Relaxed structures from a DFT study of CoCp(CO)2 adsorbed on bare Si(100), with buckled dimers (p(2×2))

They can include metastable forms and reference structures, such as a clean host or a free molecule. Learned potentials proposed many of the starting structures, and made any amorphous part.

A slab (C7CoH21O2Si56), relaxed in r2SCAN+rVV10 with the first 32 atoms held:
87
Lattice="10.8715 0 0 0 10.8715 0 0 0 30" pbc="T T F"
H 0.814 0.797 5.007
H 6.227 0.815 5
H 1.92 1.904 5.007
H 7.338 1.927 5
H 3.515 3.532 5.007
H 8.969 3.509 5
H 4.622 4.638 5.007
H 10.08 4.62 5
H 6.25 6.233 5.007
H 0.791 6.251 5
H 7.356 7.339 5.007
H 1.903 7.362 5
H 3.533 8.945 5
H 8.951 8.968 5.007
H 4.644 10.056 5
H 10.057 10.074 5.007
Si 0 0 5.929
Si 5.436 0 5.929
Si 2.718 2.718 5.929
Si 8.154 2.718 5.929
Si 0 5.436 5.929
Si 5.436 5.436 5.929
Si 2.718 8.154 5.929
Si 8.154 8.154 5.929
Si 4.077 1.359 7.287
Si 9.513 1.359 7.287
Si 1.359 4.077 7.287
Si 6.795 4.077 7.287
Si 4.077 6.795 7.287
Si 9.513 6.795 7.287
Si 1.359 9.513 7.287
Si 6.795 9.513 7.287
Si 8.143 0.012 8.643
Si 5.474 2.68 8.639
Si 10.835 2.76 8.646
Si 8.161 5.428 8.645
Si 2.704 5.45 8.645
Si 0.048 8.106 8.638
Si 5.394 8.191 8.646
Si 2.726 10.865 8.645
Si 1.351 1.387 9.921
Si 4.094 4.06 9.903
Si 6.767 6.803 9.921
Si 9.537 9.488 9.89
Si 6.808 1.346 10.088
Si 9.496 4.103 10.088
Si 1.375 6.779 10.102
Si 4.051 9.529 10.088
Si 2.701 2.758 11.245
Si 5.396 5.453 11.245
Si 8.158 8.157 11.223
Si 10.868 10.867 11.223
Si 8.156 2.719 11.485
Si 10.865 5.434 11.506
Si 2.72 8.16 11.506
Si 5.435 10.869 11.485
Si 9.645 1.356 12.744
Si 4.037 1.458 12.742
Si 6.696 4.116 12.742
Si 6.798 9.38 12.745
Si 1.399 3.988 12.763
Si 4.165 6.755 12.763
Si 9.525 6.958 12.76
Si 1.196 9.499 12.76
Si 1.959 0.702 13.467
Si 7.452 6.195 13.468
Si 8.852 10.174 13.492
Si 4.82 3.333 13.942
Si 3.144 5.009 13.982
Si 0.429 2.299 14.146
Si 5.855 7.725 14.147
Si 10.425 8.6 14.233
C 4.909 3.245 15.847
H 2.828 2.278 16.144
H 5.875 5.327 16.143
H 5.642 2.513 16.227
Co 3.057 5.096 16.3
C 3.511 3.066 16.433
C 5.087 4.643 16.433
O 0.163 5.087 16.385
C 1.307 5.075 16.369
C 3.076 6.846 16.369
O 3.062 7.99 16.384
C 3.448 3.706 17.716
C 4.448 4.706 17.715
H 2.738 3.504 18.504
H 4.65 5.417 18.503

A slab (C7CoH21O2Si56), relaxed in r2SCAN+rVV10 with the first 32 atoms held:
87
Lattice="10.8715 0 0 0 10.8715 0 0 0 30" pbc="T T F"
H 0.814 0.797 5.007
H 6.227 0.815 5
H 1.92 1.904 5.007
H 7.338 1.927 5
H 3.515 3.532 5.007
H 8.969 3.509 5
H 4.622 4.638 5.007
H 10.08 4.62 5
H 6.25 6.233 5.007
H 0.791 6.251 5
H 7.356 7.339 5.007
H 1.903 7.362 5
H 3.533 8.945 5
H 8.951 8.968 5.007
H 4.644 10.056 5
H 10.057 10.074 5.007
Si 0 0 5.929
Si 5.436 0 5.929
Si 2.718 2.718 5.929
Si 8.154 2.718 5.929
Si 0 5.436 5.929
Si 5.436 5.436 5.929
Si 2.718 8.154 5.929
Si 8.154 8.154 5.929
Si 4.077 1.359 7.287
Si 9.513 1.359 7.287
Si 1.359 4.077 7.287
Si 6.795 4.077 7.287
Si 4.077 6.795 7.287
Si 9.513 6.795 7.287
Si 1.359 9.513 7.287
Si 6.795 9.513 7.287
Si 8.146 0.009 8.648
Si 5.477 2.683 8.645
Si 10.822 2.768 8.639
Si 2.709 5.445 8.648
Si 8.168 5.422 8.643
Si 0.038 8.112 8.645
Si 5.397 8.193 8.639
Si 2.728 10.862 8.641
Si 1.334 1.385 9.89
Si 4.106 4.07 9.922
Si 6.778 6.811 9.899
Si 9.524 9.483 9.92
Si 6.822 1.352 10.089
Si 9.494 4.098 10.106
Si 1.37 6.77 10.092
Si 4.061 9.529 10.085
Si 0.002 0.007 11.223
Si 2.712 2.717 11.221
Si 5.472 5.428 11.246
Si 8.168 8.114 11.24
Si 5.439 0.007 11.475
Si 8.151 2.721 11.515
Si 0 5.441 11.516
Si 2.716 8.152 11.482
Si 4.072 1.489 12.738
Si 4.19 6.775 12.739
Si 6.827 9.408 12.717
Si 1.231 9.52 12.74
Si 9.676 1.374 12.761
Si 1.352 3.919 12.76
Si 6.688 4.117 12.776
Si 9.475 6.902 12.778
Si 2.021 0.699 13.494
Si 3.42 4.701 13.474
Si 8.894 10.178 13.47
Si 7.659 5.931 13.934
Si 5.994 7.619 14.017
Si 0.45 2.275 14.231
Si 4.999 3.139 14.151
Si 10.45 8.595 14.15
C 7.712 5.856 15.852
H 5.609 4.946 16.148
H 8.418 5.093 16.223
H 8.761 7.884 16.185
O 6.328 10.622 16.244
O 3.038 7.704 16.317
Co 5.934 7.758 16.323
C 6.13 9.495 16.316
C 6.312 5.715 16.444
C 4.182 7.758 16.366
C 7.941 7.233 16.463
C 6.267 6.343 17.731
C 7.3 7.307 17.745
H 5.547 6.159 18.515
H 7.527 8 18.541

A slab (C7CoH21O2Si56), relaxed in r2SCAN+rVV10 with the first 32 atoms held:
87
Lattice="10.8715 0 0 0 10.8715 0 0 0 30" pbc="T T F"
H 0.814 0.797 5.007
H 6.227 0.815 5
H 1.92 1.904 5.007
H 7.338 1.927 5
H 3.515 3.532 5.007
H 8.969 3.509 5
H 4.622 4.638 5.007
H 10.08 4.62 5
H 6.25 6.233 5.007
H 0.791 6.251 5
H 7.356 7.339 5.007
H 1.903 7.362 5
H 3.533 8.945 5
H 8.951 8.968 5.007
H 4.644 10.056 5
H 10.057 10.074 5.007
Si 0 0 5.929
Si 5.436 0 5.929
Si 2.718 2.718 5.929
Si 8.154 2.718 5.929
Si 0 5.436 5.929
Si 5.436 5.436 5.929
Si 2.718 8.154 5.929
Si 8.154 8.154 5.929
Si 4.077 1.359 7.287
Si 9.513 1.359 7.287
Si 1.359 4.077 7.287
Si 6.795 4.077 7.287
Si 4.077 6.795 7.287
Si 9.513 6.795 7.287
Si 1.359 9.513 7.287
Si 6.795 9.513 7.287
Si 2.728 0.001 8.644
Si 5.468 2.683 8.639
Si 10.856 2.756 8.642
Si 8.181 5.422 8.639
Si 2.674 5.457 8.65
Si 5.394 8.204 8.625
Si 0.031 8.108 8.652
Si 8.154 10.859 8.658
Si 1.367 1.394 9.94
Si 4.077 4.074 9.89
Si 6.805 6.846 9.866
Si 9.525 9.457 9.958
Si 6.814 1.341 10.071
Si 9.544 4.104 10.081
Si 1.325 6.763 10.129
Si 4.042 9.523 10.071
Si 5.419 5.501 11.118
Si 0.016 10.867 11.24
Si 2.723 2.77 11.286
Si 8.154 8.101 11.309
Si 8.214 2.703 11.424
Si 2.692 8.153 11.473
Si 5.456 10.839 11.456
Si 10.813 5.442 11.61
Si 6.792 4.227 12.503
Si 9.653 1.332 12.749
Si 4.035 1.371 12.73
Si 4.223 6.812 12.66
Si 1.355 3.938 12.846
Si 6.747 9.349 12.759
Si 1.182 9.458 12.775
Si 9.336 6.844 12.932
Si 1.965 0.641 13.515
Si 8.794 10.155 13.488
Si 5.013 3.298 13.636
Si 3.332 4.924 13.72
Si 7.318 5.972 14.015
Si 0.437 2.223 14.217
Si 5.728 7.782 14.201
Si 10.358 8.589 14.199
H 7.676 2.374 14.84
H 9.457 4.384 15.036
C 5.171 4.351 15.295
O 4.052 5.013 15.429
C 7.833 2.998 15.708
C 8.761 4.078 15.8
Co 6.777 4.757 16.103
C 6.151 6.138 16.94
C 7.167 2.876 16.957
C 8.649 4.635 17.101
H 6.403 2.153 17.199
H 9.193 5.489 17.471
O 5.784 6.954 17.652
C 7.663 3.891 17.814
H 7.334 4.087 18.822
